Relaxed structures from a DFT study of the Ga vacancy at the threading screw (c-type) dislocation in GaN (P63mc)

They can include metastable forms and reference structures, such as a clean host or a free molecule. Learned potentials proposed many of the starting structures, and made any amorphous part.

The defect in the dipole's cell (Ga335N336, charge -3), relaxed in r2SCAN:
671
Lattice="17.5781 -19.2567 2.5678 20.6375 19.2567 -2.5087 0 0 10.3674" pbc="T T T"
N 15.382 13.294 -1.371
N 16.97 10.532 -1.329
N 23.314 10.556 -1.303
N 24.887 13.331 -1.288
N 20.14 10.55 -1.237
N 18.538 13.315 -1.172
N 21.712 13.324 -1.151
N 23.275 16.096 -0.981
Ga 13.757 8.696 -0.912
Ga 26.528 8.724 -0.897
N 20.096 16.088 -0.928
Ga 15.349 11.452 -0.786
Ga 15.358 5.946 -0.659
Ga 24.963 5.952 -0.698
Ga 16.95 8.7 -0.679
Ga 23.344 8.714 -0.673
Ga 24.924 11.476 -0.733
Ga 20.147 8.712 -0.598
Ga 18.535 11.461 -0.608
Ga 21.731 11.467 -0.592
Ga 16.924 14.213 -0.55
Ga 18.562 5.956 -0.515
Ga 21.763 5.962 -0.525
Ga 23.311 14.224 -0.502
Ga 23.393 3.212 -0.376
Ga 20.115 14.216 -0.445
Ga 16.979 3.208 -0.334
Ga 20.185 3.212 -0.294
N 4.23 3.237 -0.245
Ga 18.492 16.961 -0.216
Ga 21.683 16.967 -0.211
Ga 12.205 0.464 0.023
Ga 15.404 0.466 -0.011
Ga 18.609 0.467 -0.008
Ga 21.825 0.472 -0.015
N 32.796 3.236 0.021
N 7.481 3.227 0.055
N 9.258 0.382 0.235
Ga 2.612 2.286 0.241
Ga 23.434 -2.262 0.357
Ga 5.815 2.286 0.356
Ga 34.418 2.263 0.409
N 28.311 -3.195 0.521
Ga 13.835 -2.279 0.48
N 9.049 5.949 0.501
N 31.234 5.988 0.471
Ga 26.654 -2.226 0.58
N 29.589 3.268 0.623
Ga 31.229 2.263 0.676
N 10.623 8.7 0.699
N 29.656 8.742 0.729
Ga 25.007 -5.005 0.776
N 8.944 -3.141 0.776
N 10.735 3.215 0.799
N 7.425 -5.92 0.919
Ga 12.245 -5.016 0.907
Ga 10.633 -2.239 0.937
Ga 9.047 2.385 0.861
Ga 7.391 5.029 0.871
Ga 32.862 5.023 0.855
N 28.069 5.981 0.911
N 12.229 5.942 0.97
N 13.8 8.694 1.045
Ga 10.65 -7.764 1.139
Ga 26.575 -7.782 1.084
N 26.487 8.737 1.058
Ga 28.168 -5.005 1.204
N 31.408 -3.186 1.17
Ga 8.987 7.777 1.151
N 15.394 11.44 1.168
N 24.896 11.499 1.223
N 5.801 -3.16 1.319
N 26.548 3.142 1.292
Ga 29.713 5.039 1.31
N 15.385 5.918 1.298
N 24.929 5.94 1.258
N 16.974 8.686 1.276
N 23.325 8.715 1.282
N 18.554 11.467 1.346
Ga 9.06 -4.979 1.362
N 13.816 3.135 1.436
Ga 10.586 5.023 1.387
N 18.57 5.93 1.441
N 21.753 5.94 1.43
N 20.149 8.705 1.356
N 21.726 11.48 1.362
N 16.968 14.231 1.406
Ga 7.475 -7.767 1.495
Ga 29.745 -7.792 1.457
Ga 29.787 -2.223 1.547
N 28.445 0.287 1.493
Ga 12.169 7.784 1.539
Ga 28.115 7.807 1.534
N 20.128 14.239 1.509
N 23.298 14.255 1.453
N 34.506 -3.168 1.552
N 16.995 3.162 1.623
N 23.372 3.168 1.58
Ga 31.332 -5.035 1.704
N 7.155 -0.367 1.669
Ga 28.184 2.211 1.728
N 20.183 3.172 1.662
Ga 13.758 10.535 1.658
Ga 26.52 10.567 1.712
N 18.525 16.997 1.74
N 21.693 17.003 1.744
Ga 5.869 -5.028 1.786
N 4.146 -0.388 1.814
Ga 26.56 5.021 1.778
Ga 15.354 7.78 1.842
Ga 24.943 7.795 1.833
Ga 7.387 -2.25 1.891
N 0.997 -0.406 1.868
N 32.851 -0.378 1.912
N 36.032 -0.406 1.946
N 15.429 0.392 1.945
N 18.615 0.414 1.948
N 21.815 0.415 1.941
N 25.041 0.385 1.883
Ga 13.761 5.025 1.866
Ga 16.951 10.527 1.902
Ga 23.334 10.555 1.925
Ga 15.36 13.259 1.864
Ga 24.92 13.321 1.939
N 12.258 0.283 1.98
Ga 18.554 7.787 1.996
Ga 21.75 7.797 1.993
Ga 20.139 10.546 1.993
N 29.629 -0.338 2.093
Ga 12.24 2.218 2.053
Ga 16.965 5.038 2.092
Ga 20.166 5.044 2.149
Ga 23.365 5.043 2.058
Ga 18.529 13.292 2.058
Ga 21.723 13.303 2.078
Ga 4.233 -2.278 2.194
N 20.226 -2.329 2.247
Ga 32.887 -2.293 2.19
Ga 24.988 2.286 2.224
N 2.603 2.351 2.198
Ga 23.303 16.061 2.246
N 15.372 -16.034 2.324
N 18.588 -16.028 2.263
N 17.03 -2.337 2.272
N 23.434 -2.334 2.315
Ga 8.803 0.348 2.313
Ga 15.398 2.287 2.312
N 5.791 2.38 2.305
Ga 20.103 16.047 2.3
N 13.845 -2.362 2.432
Ga 18.589 2.296 2.383
Ga 21.787 2.299 2.367
N 34.422 2.337 2.372
N 16.991 -13.292 2.51
N 20.202 -13.288 2.516
N 18.621 -5.071 2.479
N 21.821 -5.066 2.524
N 18.605 -10.55 2.609
N 17.014 -7.812 2.629
N 20.215 -7.808 2.615
N 15.425 -5.078 2.582
N 26.674 -2.362 2.568
Ga 2.579 0.461 2.599
Ga 5.705 0.474 2.589
N 13.785 -13.284 2.659
N 23.418 -13.293 2.693
N 15.402 -10.549 2.686
N 21.813 -10.548 2.685
N 25.021 -5.058 2.731
Ga 17.025 -0.452 2.692
Ga 26.63 -0.451 2.687
Ga 20.215 -0.447 2.682
Ga 23.418 -0.441 2.685
Ga 34.441 0.434 2.724
Ga 31.344 0.528 2.724
Ga 37.621 0.45 2.685
N 31.213 2.413 2.662
Ga 16.986 -16.977 2.818
N 13.816 -7.809 2.795
N 23.416 -7.803 2.754
Ga 13.856 -0.459 2.754
N 8.953 2.271 2.816
N 7.418 5.06 2.825
N 32.841 5.076 2.813
N 25.014 -10.554 2.918
N 12.203 -10.526 2.909
N 12.234 -5.086 2.859
N 10.679 -2.419 2.897
N 26.605 -7.806 3.041
Ga 18.631 -3.199 2.969
Ga 21.824 -3.189 2.997
Ga 4.189 3.21 2.981
Ga 15.403 -14.232 3.134
Ga 18.595 -14.225 3.067
N 10.61 -7.764 3.097
Ga 15.454 -3.207 3.064
Ga 10.721 -0.531 3.108
N 9.032 7.768 3.109
Ga 21.785 -14.223 3.151
Ga 17.011 -11.473 3.241
Ga 20.199 -11.468 3.242
Ga 17.034 -5.959 3.201
Ga 20.218 -5.95 3.176
N 28.208 -5.082 3.159
Ga 25.026 -3.168 3.165
Ga 15.431 -8.718 3.342
Ga 18.616 -8.713 3.256
Ga 21.801 -8.707 3.322
Ga 23.403 -5.941 3.304
N 9.006 -4.988 3.323
Ga 7.37 3.178 3.269
Ga 32.85 3.194 3.251
N 10.63 4.978 3.348
N 29.635 5.03 3.27
Ga 13.824 -11.469 3.389
Ga 23.384 -11.47 3.404
N 29.79 -7.805 3.415
Ga 13.857 -5.967 3.383
Ga 12.305 -3.234 3.364
Ga 24.978 -8.713 3.54
N 7.43 -7.749 3.453
N 29.939 -2.516 3.497
N 12.209 7.755 3.497
N 28.07 7.797 3.491
Ga 12.24 -8.697 3.569
Ga 26.565 -5.956 3.613
N 13.791 10.533 3.613
Ga 10.651 -11.457 3.678
Ga 10.654 -5.927 3.725
N 31.416 -5.091 3.658
N 5.836 -4.977 3.745
Ga 28.204 -3.25 3.72
N 27.981 2.189 3.715
N 26.478 5.019 3.737
Ga 8.981 5.926 3.725
Ga 31.285 5.945 3.698
N 26.485 10.567 3.668
Ga 29.646 3.178 3.847
N 13.805 4.988 3.824
N 15.383 7.766 3.798
N 24.904 7.794 3.79
N 15.361 13.316 3.816
Ga 9.062 -8.689 3.898
Ga 28.154 -8.716 3.876
N 7.418 -2.171 3.851
N 18.559 7.781 3.949
N 21.731 7.793 3.947
Ga 10.576 8.701 3.926
N 16.962 10.542 3.856
N 20.135 10.556 3.947
N 23.311 10.561 3.881
N 24.885 13.332 3.896
Ga 9.075 -3.16 3.981
N 12.252 2.179 3.998
Ga 10.573 3.143 3.995
N 16.979 5.013 4.046
N 23.32 5.032 4.013
Ga 29.702 8.722 3.957
N 18.527 13.324 4.014
N 21.707 13.328 4.033
Ga 29.751 -5.972 4.054
Ga 7.472 -5.925 4.146
N 32.962 -2.261 4.143
N 20.153 5.025 4.103
Ga 28.114 5.963 4.138
N 4.238 -2.232 4.15
Ga 29.714 -0.753 4.157
N 24.887 2.264 4.179
Ga 12.161 5.933 4.197
N 23.27 16.098 4.204
N 15.397 2.247 4.266
N 18.575 2.264 4.338
N 21.744 2.27 4.322
Ga 13.754 8.703 4.272
Ga 26.525 8.726 4.287
N 20.084 16.093 4.258
Ga 15.339 11.467 4.399
Ga 31.37 -3.308 4.453
Ga 5.883 -3.172 4.544
N 5.833 0.532 4.522
Ga 26.535 3.217 4.508
Ga 15.354 5.95 4.524
Ga 24.942 5.97 4.484
Ga 16.945 8.707 4.504
Ga 23.338 8.721 4.51
Ga 24.922 11.478 4.452
N 16.989 -0.49 4.647
N 20.171 -0.485 4.637
N 23.32 -0.488 4.638
N 26.39 -0.5 4.641
N 2.62 0.499 4.553
N 37.638 0.488 4.642
Ga 20.141 8.718 4.585
Ga 18.529 11.468 4.577
Ga 21.727 11.472 4.592
Ga 16.908 14.228 4.637
N 13.784 -0.507 4.71
N 31.262 0.408 4.694
N 34.446 0.473 4.685
Ga 13.755 3.198 4.658
Ga 18.554 5.962 4.669
Ga 21.749 5.972 4.658
Ga 20.108 14.221 4.74
Ga 23.307 14.226 4.682
N 16.986 -16.918 4.776
Ga 34.493 -3.219 4.78
Ga 16.969 3.211 4.849
Ga 23.35 3.232 4.806
N 18.608 -3.227 4.924
Ga 7.496 -0.404 4.907
Ga 27.993 0.487 4.887
N 4.232 3.238 4.939
Ga 20.164 3.22 4.889
N 18.595 -14.177 5.022
N 15.401 -3.231 5.021
N 21.809 -3.226 4.953
Ga 4.239 -0.448 5.047
Ga 18.472 16.967 4.973
Ga 21.674 16.969 4.974
N 15.395 -14.183 5.09
N 21.794 -14.168 5.105
N 20.217 -5.966 5.131
N 25.012 -3.227 5.122
Ga 1.026 -0.459 5.098
N 10.461 -0.405 5.091
Ga 24.889 0.502 5.129
N 17.003 -11.444 5.195
N 20.206 -11.44 5.196
N 18.611 -8.705 5.21
N 17.01 -5.967 5.155
Ga 32.834 -0.502 5.162
Ga 36.043 -0.474 5.182
Ga 12.2 0.465 5.207
Ga 15.394 0.467 5.173
Ga 18.584 0.469 5.176
Ga 21.756 0.477 5.171
N 7.482 3.228 5.239
N 32.788 3.198 5.21
N 13.802 -11.443 5.345
N 15.405 -8.704 5.297
N 21.817 -8.706 5.276
N 13.799 -5.959 5.339
N 23.423 -5.967 5.261
N 12.169 -3.202 5.327
N 23.409 -11.45 5.358
N 9.256 0.382 5.418
Ga 2.616 2.287 5.425
Ga 15.392 -16.065 5.548
Ga 18.583 -16.054 5.49
N 12.2 -8.696 5.526
N 25.018 -8.718 5.497
Ga 17.016 -2.282 5.501
Ga 20.206 -2.279 5.475
Ga 23.391 -2.267 5.542
Ga 5.816 2.286 5.54
N 10.607 -11.457 5.635
N 26.623 -5.959 5.571
Ga 34.435 2.254 5.594
Ga 17.001 -13.306 5.739
Ga 20.186 -13.298 5.744
N 10.59 -5.929 5.685
Ga 18.617 -5.034 5.709
N 28.241 -3.167 5.672
Ga 13.83 -2.28 5.664
N 9.049 5.951 5.684
N 31.234 5.972 5.653
Ga 18.604 -10.546 5.838
N 28.2 -8.727 5.834
Ga 20.207 -7.788 5.845
Ga 15.431 -5.035 5.812
Ga 21.805 -5.029 5.753
Ga 26.559 -2.248 5.775
N 29.59 3.199 5.803
Ga 13.821 -13.304 5.887
Ga 23.374 -13.304 5.919
Ga 15.42 -10.548 5.916
Ga 21.792 -10.544 5.914
N 9.018 -8.693 5.855
Ga 17.02 -7.791 5.86
Ga 31.248 2.176 5.884
N 10.622 8.705 5.883
N 29.658 8.736 5.913
Ga 13.833 -7.787 6.025
Ga 23.394 -7.785 5.983
N 29.785 -5.948 6.009
Ga 24.985 -5.016 5.96
N 8.942 -3.142 5.96
Ga 9.047 2.385 6.046
N 10.735 3.216 5.982
Ga 32.86 5.001 6.039
Ga 24.98 -10.553 6.146
Ga 12.236 -10.542 6.137
N 7.423 -5.92 6.103
Ga 12.243 -5.017 6.091
Ga 10.631 -2.239 6.121
Ga 7.392 5.03 6.055
N 28.07 5.968 6.091
N 12.228 5.945 6.154
N 13.798 8.701 6.228
N 26.489 8.734 6.243
Ga 10.649 -7.765 6.323
Ga 26.572 -7.778 6.269
Ga 8.988 7.78 6.334
Ga 28.15 -4.973 6.388
N 31.329 -3.13 6.377
N 24.914 5.958 6.442
N 15.389 11.454 6.352
N 24.896 11.5 6.407
Ga 9.058 -4.98 6.546
N 5.798 -3.16 6.503
N 26.494 3.189 6.473
Ga 29.719 5.015 6.47
N 15.383 5.921 6.481
N 16.971 8.692 6.459
N 20.145 8.71 6.54
N 23.32 8.722 6.465
N 18.549 11.475 6.531
N 21.723 11.484 6.546
Ga 29.739 -7.779 6.642
N 13.814 3.136 6.619
Ga 10.586 5.024 6.57
N 18.566 5.934 6.624
N 21.744 5.948 6.613
N 16.958 14.25 6.591
N 23.296 14.256 6.637
Ga 7.474 -7.767 6.679
N 34.475 -3.15 6.739
Ga 12.168 7.787 6.722
Ga 28.119 7.799 6.717
N 20.123 14.245 6.694
N 28.08 0.429 6.836
N 16.99 3.164 6.807
N 20.173 3.177 6.846
N 23.348 3.183 6.764
Ga 13.756 10.543 6.84
Ga 31.303 -5.002 6.9
Ga 29.689 -2.115 6.87
N 7.153 -0.368 6.853
Ga 26.521 10.566 6.895
N 18.509 17.005 6.925
N 21.686 17.005 6.929
Ga 5.867 -5.027 6.97
N 4.143 -0.387 6.999
Ga 28.135 2.34 6.98
Ga 13.76 5.026 7.05
Ga 26.541 5.052 6.972
Ga 15.352 7.784 7.025
Ga 24.938 7.806 7.02
Ga 15.348 13.279 7.043
Ga 7.385 -2.25 7.076
N 0.986 -0.404 7.055
N 35.999 -0.4 7.141
N 32.729 -0.341 7.141
N 15.424 0.393 7.13
N 18.603 0.416 7.134
N 21.784 0.42 7.13
N 24.952 0.417 7.088
Ga 16.946 10.534 7.085
Ga 23.331 10.56 7.11
Ga 24.919 13.321 7.123
N 12.255 0.283 7.165
Ga 12.239 2.218 7.238
Ga 23.355 5.054 7.245
Ga 18.551 7.791 7.179
Ga 21.746 7.802 7.178
Ga 20.135 10.551 7.176
Ga 18.52 13.303 7.24
Ga 16.962 5.04 7.276
Ga 20.161 5.047 7.334
Ga 21.718 13.308 7.261
N 18.592 -16.026 7.446
Ga 4.229 -2.277 7.378
N 20.215 -2.329 7.432
Ga 32.84 -2.261 7.386
Ga 24.961 2.312 7.419
N 2.602 2.35 7.382
Ga 23.299 16.063 7.429
N 15.378 -16.034 7.505
N 17.025 -2.337 7.457
N 23.41 -2.327 7.5
N 29.219 -0.225 7.491
Ga 8.801 0.347 7.497
Ga 15.395 2.288 7.496
N 34.427 2.339 7.549
N 5.791 2.38 7.489
Ga 20.092 16.054 7.483
N 13.843 -2.363 7.617
Ga 18.584 2.298 7.568
Ga 21.776 2.304 7.553
N 16.991 -13.292 7.694
N 20.203 -13.287 7.7
N 18.618 -5.072 7.664
N 21.815 -5.066 7.709
N 26.616 -2.325 7.737
N 13.781 -13.296 7.844
N 18.605 -10.551 7.792
N 17.012 -7.814 7.813
N 20.214 -7.809 7.799
N 15.423 -5.08 7.766
Ga 2.572 0.461 7.784
Ga 5.703 0.474 7.773
N 23.418 -13.291 7.877
N 15.4 -10.553 7.871
N 21.812 -10.548 7.869
N 23.414 -7.802 7.938
N 25.01 -5.051 7.917
Ga 13.853 -0.459 7.938
Ga 17.019 -0.452 7.877
Ga 20.202 -0.446 7.871
Ga 23.388 -0.435 7.883
Ga 26.564 -0.413 7.875
Ga 34.364 0.438 7.913
Ga 37.6 0.451 7.872
N 31.221 2.356 7.855
Ga 16.993 -16.978 8.002
N 13.814 -7.812 7.978
N 12.233 -5.087 8.043
N 8.953 2.27 8
N 7.419 5.06 8.009
N 32.841 5.064 7.993
N 25.015 -10.551 8.102
N 12.201 -10.533 8.092
N 10.678 -2.42 8.081
Ga 31.044 0.446 8.095
N 26.604 -7.796 8.225
Ga 15.451 -3.208 8.248
Ga 18.626 -3.2 8.154
Ga 21.814 -3.19 8.182
Ga 4.188 3.21 8.165
Ga 15.405 -14.234 8.32
Ga 18.596 -14.225 8.252
Ga 21.786 -14.222 8.335
N 10.609 -7.767 8.28
N 28.196 -5.042 8.347
Ga 25.015 -3.161 8.349
Ga 10.719 -0.531 8.292
N 9.033 7.767 8.293
Ga 17.011 -11.474 8.425
Ga 20.199 -11.467 8.426
Ga 18.615 -8.713 8.44
Ga 17.032 -5.96 8.385
Ga 20.215 -5.951 8.361
Ga 32.848 3.171 8.423
N 29.657 5.059 8.428
Ga 15.43 -8.72 8.526
Ga 21.8 -8.707 8.506
Ga 23.399 -5.94 8.489
N 9.005 -4.989 8.507
Ga 12.304 -3.235 8.548
Ga 7.37 3.178 8.453
N 10.632 4.977 8.532
Ga 13.822 -11.476 8.573
Ga 23.385 -11.468 8.587
N 7.43 -7.75 8.636
N 29.786 -7.791 8.598
Ga 13.855 -5.969 8.566
Ga 24.98 -8.709 8.723
N 29.894 -2.363 8.738
N 12.211 7.752 8.681
N 28.074 7.797 8.673
Ga 12.239 -8.701 8.753
Ga 26.567 -5.94 8.792
N 31.405 -5.059 8.843
N 13.797 10.524 8.796
Ga 10.651 -11.466 8.86
Ga 10.653 -5.929 8.909
N 5.835 -4.978 8.929
Ga 28.249 -3.188 8.915
N 28.123 2.202 8.922
N 26.508 4.998 8.929
Ga 8.981 5.925 8.908
Ga 31.299 5.959 8.879
N 26.487 10.565 8.851
N 7.417 -2.172 9.035
Ga 29.721 3.234 9.028
N 13.808 4.986 9.008
N 15.387 7.761 8.981
N 24.911 7.783 8.976
Ga 9.062 -8.692 9.081
Ga 28.154 -8.709 9.059
N 18.564 7.775 9.133
N 21.738 7.786 9.132
Ga 10.577 8.698 9.109
Ga 29.705 8.724 9.14
Ga 29.744 -5.95 9.23
Ga 9.074 -3.161 9.164
N 12.256 2.178 9.183
Ga 10.576 3.142 9.179
N 16.984 5.009 9.231
N 23.336 5.02 9.199
Ga 7.472 -5.926 9.329
N 4.235 -2.232 9.334
N 32.938 -2.215 9.332
N 20.163 5.02 9.288
Ga 28.129 5.964 9.323
N 24.954 2.259 9.369
Ga 12.163 5.93 9.381
N 15.405 2.246 9.45
N 18.59 2.262 9.523
N 21.776 2.266 9.507
Ga 31.31 -3.232 9.589
Ga 5.882 -3.172 9.727
N 2.612 0.498 9.738
N 5.83 0.531 9.707
Ga 26.621 3.173 9.702
N 17.006 -0.488 9.833
N 20.214 -0.479 9.826
N 23.437 -0.472 9.839
N 26.722 -0.442 9.821
Ga 28.601 0.332 9.787
N 37.614 0.488 9.827
Ga 13.76 3.197 9.842
N 13.791 -0.506 9.895
N 34.374 0.487 9.867
N 16.986 -16.918 9.959
Ga 34.465 -3.194 9.961
N 31.013 0.514 10.038
N 18.621 -3.223 10.109
N 21.839 -3.216 10.14
Ga 7.495 -0.403 10.09
N 18.596 -14.177 10.206
N 15.407 -3.229 10.205
Ga 4.233 -0.447 10.23
N 15.397 -14.186 10.275
N 21.794 -14.168 10.289
N 17.015 -5.965 10.339
N 20.225 -5.961 10.316
N 25.075 -3.201 10.315
Ga 1.011 -0.457 10.279
N 10.463 -0.405 10.275
Ga 32.69 -0.447 10.315
Ga 25.089 0.477 10.285
N 17.004 -11.444 10.379
N 20.207 -11.439 10.38
N 18.614 -8.703 10.394
N 23.438 -5.957 10.447
Ga 35.996 -0.461 10.351
N 13.803 -11.445 10.528
N 23.41 -11.45 10.542
N 15.407 -8.704 10.48
N 21.821 -8.703 10.461
N 13.802 -5.957 10.523
N 12.172 -3.2 10.511
Ga 15.391 -16.068 10.733
Ga 18.581 -16.055 10.674
N 12.203 -8.693 10.709
N 25.021 -8.718 10.68
Ga 17.025 -2.281 10.685
Ga 20.225 -2.277 10.659
N 10.615 -11.448 10.816
N 26.636 -5.962 10.753
Ga 17.001 -13.306 10.923
Ga 20.187 -13.298 10.928
N 10.591 -5.928 10.869
Ga 18.623 -5.031 10.893
Ga 21.817 -5.023 10.937
Ga 18.606 -10.545 11.022
N 9.02 -8.692 11.038
N 28.203 -8.731 11.017
Ga 17.022 -7.79 11.043
Ga 20.211 -7.785 11.028
Ga 15.434 -5.034 10.996
Ga 13.82 -13.31 11.069
Ga 23.374 -13.304 11.102
Ga 15.421 -10.548 11.099
Ga 21.794 -10.542 11.098
Ga 13.836 -7.785 11.208
Ga 23.4 -7.78 11.166
N 29.804 -5.966 11.19
Ga 24.981 -10.553 11.329
Ga 12.241 -10.537 11.32
